Relaxed surfaces of Zn3In6P8 (I-4m2)

Miller indices refer to the conventional cell with roughly a = 8.3 Å, c = 11.7 Å. A slab's termination, or an adsorbate's site, needn't be the most stable one. Unless it was free, the lattice is the bulk crystal's, which may come from another functional.

A (101) slab (12 In, 16 P and 6 Zn atoms), relaxed in r2SCAN+rVV10 with the first 10 atoms held:
34
Lattice="8.2048 0 0 4.0281 7.1479 0 0 0 27.7768" pbc="T T F"
P 10.285 6.01 11.628
In 8.353 2.349 13.888
In 6.148 6.124 13.888
In 4.251 2.484 13.983
Zn 10.38 6.065 13.972
P 0.037 0.022 14.82
P 4.321 0.038 14.828
P 2.154 3.745 14.828
P 6.348 3.709 14.88
Zn 8.353 4.881 15.662
Zn 4.259 0.019 7.904
In 0.1 0.089 7.93
In 2.079 3.616 7.902
Zn 6.268 3.592 7.924
P 8.172 4.876 8.05
P 6.159 1.296 8.065
P 4.267 4.762 8.1
P 2.288 1.181 8.191
In 6.232 1.234 10.726
Zn 2.162 1.263 10.668
In 8.248 4.828 10.71
In 4.148 4.822 10.773
P 8.396 2.387 11.363
P 6.205 6.151 11.376
P 4.097 2.387 11.451
Zn 5.62 3.283 16.918
In 0.375 0.219 17.368
In 4.256 0.338 17.552
In 2.385 3.541 17.552
P 8.536 4.987 18.047
P 6.453 1.522 18.21
P 4.495 4.873 18.209
P 2.237 1.306 18.649
In 6.622 3.869 19.297

A (101) slab (12 In, 16 P and 6 Zn atoms), relaxed in r2SCAN+rVV10 with the first 17 atoms held:
34
Lattice="8.2048 0 0 4.0281 7.1479 0 0 0 26.0972" pbc="T T F"
In 10.176 3.683 10.435
In 8.205 7.057 10.435
In 0.074 0.043 10.529
Zn 6.203 3.625 10.519
P 2.171 1.268 11.426
P 6.183 1.305 11.374
P 4.172 4.746 11.374
P 8.093 4.729 11.367
Zn 4.177 2.441 12.209
Zn 2.15 1.256 13.899
In 8.279 4.838 13.888
In 6.382 1.198 13.983
In 4.177 4.972 13.983
P 8.465 2.431 14.647
P 6.273 6.182 14.647
P 4.182 2.443 14.66
P 10.285 6.01 14.892
In 4.102 2.397 6.463
In 8.182 2.498 7.733
In 6.193 5.902 7.733
Zn 10.14 5.925 7.702
P 4.236 0.096 7.861
P 2.163 3.644 7.861
P 12.179 7.116 7.915
P 5.938 3.47 8.126
In 8.347 2.398 17.176
Zn 10.296 6.016 17.243
In 6.187 6.095 17.176
P 12.228 7.145 17.873
In 4.218 2.465 18.053
P 6.43 3.757 18.243
P 10.24 3.8 18.196
P 8.338 7.055 18.196
Zn 8.366 4.889 19.204

A (112) slab (18 In, 24 P and 9 Zn atoms), relaxed in r2SCAN+rVV10 with the first 17 atoms held:
51
Lattice="8.2048 0 0 0 11.7079 0 0 0 24.8593" pbc="T T F"
In 2.12 5.854 11.272
P 0.153 10.299 11.342
P 4.437 10.317 11.339
Zn 6.327 0 11.4
P 4.321 4.445 11.432
P 0.037 4.463 11.435
Zn 6.352 5.854 11.374
In 2.354 0 11.502
P 6.422 1.391 13.288
In 4.325 2.763 13.438
In 0.223 2.927 13.438
Zn 4.325 5.854 13.438
P 6.331 7.263 13.406
In 0.223 8.781 13.438
In 4.325 8.945 13.438
P 2.32 7.263 13.469
P 2.229 1.391 13.588
P 0.252 4.354 7.034
P 4.044 10.092 6.996
P 4.171 4.346 7.069
P 0.176 10.434 7.433
In 6.014 11.392 7.637
Zn 2.204 5.452 7.691
In 6.321 5.484 7.696
Zn 2.371 11.433 7.781
In 0.165 3.15 9.232
In 4.261 3.055 9.191
P 2.229 7.251 9.184
In 4.231 8.816 9.232
Zn 0.15 0.139 9.322
In 0.136 8.644 9.278
P 2.224 1.482 9.37
P 6.299 1.481 9.449
P 6.246 7.27 9.479
P 0.404 4.601 15.377
In 6.382 11.683 15.37
Zn 2.314 0.042 15.508
P 4.3 4.424 15.511
Zn 2.344 5.948 15.599
P 0.355 10.278 15.589
P 4.233 10.361 15.576
In 6.451 5.882 15.676
In 0.362 2.832 17.048
In 4.373 2.411 17.123
In 4.342 8.398 17.13
In 0.33 8.258 17.194
Zn 0.324 11.551 17.627
P 2.194 1.274 17.743
P 6.63 1.323 17.682
P 2.382 7 17.728
P 6.398 7.168 17.875
